Relaxed surfaces of CuZn (Pm-3m)

Miller indices refer to the conventional cell with roughly a = 2.9 Å. A slab's termination, or an adsorbate's site, needn't be the most stable one. Unless it was free, the lattice is the bulk crystal's, which may come from another functional.

A (110) slab (8 Cu and 8 Zn atoms), relaxed in r2SCAN:
16
Lattice="2.9189 0 0 0 4.128 0 0 0 28.5879" pbc="T T F"
Zn 1.459 2.064 6.947
Cu 0 0 7.155
Cu 0 2.064 9.071
Zn 1.459 0 9.179
Zn 1.459 2.064 11.144
Cu 0 0 11.243
Cu 0 2.064 13.214
Zn 1.459 0 13.304
Zn 1.459 2.064 15.284
Cu 0 0 15.374
Cu 0 2.064 17.345
Zn 1.459 0 17.444
Zn 1.459 2.064 19.409
Cu 0 0 19.517
Cu 0 2.064 21.433
Zn 1.459 0 21.641

A (211) slab (13 Cu and 13 Zn atoms), relaxed in r2SCAN with the first 10 atoms held:
26
Lattice="4.128 0 0 0 5.0557 0 0 0 28.4397" pbc="T T F"
Zn 0 0.843 11.837
Cu 0 3.37 11.837
Cu 2.064 1.685 13.028
Zn 2.064 4.213 13.028
Cu 0 0 14.22
Zn 0 2.528 14.22
Zn 2.064 0.843 15.411
Cu 2.064 3.37 15.411
Cu 0 1.685 16.603
Zn 0 4.213 16.603
Zn 0 2.771 7.26
Cu 0 0.206 7.372
Zn 2.064 1.379 7.998
Cu 2.064 3.936 8.081
Cu 0 1.615 9.536
Zn 0 4.162 9.55
Cu 2.064 0.176 10.521
Zn 2.064 2.685 10.54
Zn 2.064 2.371 17.9
Cu 2.064 4.879 17.919
Zn 0 0.894 18.89
Cu 0 3.441 18.904
Cu 2.064 1.119 20.358
Zn 2.064 3.677 20.442
Cu 0 4.85 21.068
Zn 0 2.285 21.18

A (111) slab (18 Cu and 18 Zn atoms), relaxed in r2SCAN:
36
Lattice="4.128 0 0 0 7.1499 0 0 0 29.3071" pbc="T T F"
Cu 0 6.936 7.447
Zn 2.064 5.624 7.754
Zn 0 2.214 7.999
Cu 2.064 0.867 8.556
Cu 0 4.7 8.817
Zn 2.064 3.367 9.245
Zn 0 7.113 9.828
Cu 2.064 5.763 10.328
Cu 0 2.472 10.478
Zn 2.064 1.099 11.162
Zn 0 4.828 11.375
Cu 2.064 3.529 11.924
Cu 0 0.062 12.26
Zn 0 2.453 12.947
Zn 2.064 5.916 12.928
Cu 2.064 1.195 13.768
Cu 0 4.786 13.893
Zn 0 0 14.654
Zn 2.064 3.575 14.654
Cu 0 2.364 15.414
Cu 2.064 5.955 15.539
Zn 2.064 1.233 16.379
Zn 0 4.697 16.361
Cu 0 7.087 17.047
Cu 2.064 3.621 17.383
Zn 0 2.321 17.932
Zn 2.064 6.051 18.145
Cu 0 4.678 18.829
Cu 2.064 1.387 18.979
Zn 0 0.037 19.479
Zn 2.064 3.783 20.062
Cu 0 2.45 20.491
Cu 2.064 6.282 20.752
Zn 0 4.936 21.308
Zn 2.064 1.525 21.553
Cu 0 0.214 21.86

A (210) slab (24 Cu and 24 Zn atoms), relaxed in r2SCAN:
48
Lattice="2.9189 0 0 0 13.0538 0 0 0 29.8045" pbc="T T F"
Zn 1.459 12.566 7.225
Cu 0 1.39 7.871
Cu 0 7.789 7.969
Zn 1.459 9.818 8.115
Zn 1.459 3.383 8.187
Cu 0 5.295 8.871
Cu 0 11.653 9.027
Zn 1.459 0.598 9.793
Zn 1.459 7.101 9.802
Cu 0 2.646 10.191
Cu 0 9.187 10.199
Zn 1.459 4.596 10.876
Zn 1.459 11.079 11.008
Cu 0 6.478 11.763
Cu 0 13.001 11.757
Zn 1.459 1.984 12.177
Zn 1.459 8.514 12.177
Cu 0 3.931 12.862
Cu 0 10.43 12.987
Zn 1.459 5.835 13.691
Zn 1.459 12.369 13.701
Cu 0 1.354 14.142
Cu 0 7.866 14.138
Zn 1.459 3.284 14.85
Zn 1.459 9.77 14.954
Cu 0 5.187 15.666
Cu 0 11.7 15.663
Zn 1.459 0.684 16.103
Zn 1.459 7.219 16.114
Cu 0 2.624 16.818
Cu 0 9.123 16.943
Zn 1.459 4.54 17.627
Zn 1.459 11.07 17.628
Cu 0 0.053 18.048
Cu 0 6.576 18.042
Zn 1.459 1.975 18.797
Zn 1.459 8.458 18.929
Cu 0 3.866 19.606
Cu 0 10.408 19.613
Zn 1.459 5.953 20.002
Zn 1.459 12.456 20.011
Cu 0 1.401 20.778
Cu 0 7.759 20.934
Zn 1.459 9.671 21.617
Zn 1.459 3.235 21.689
Cu 0 5.264 21.835
Cu 0 11.664 21.933
Zn 1.459 0.488 22.579
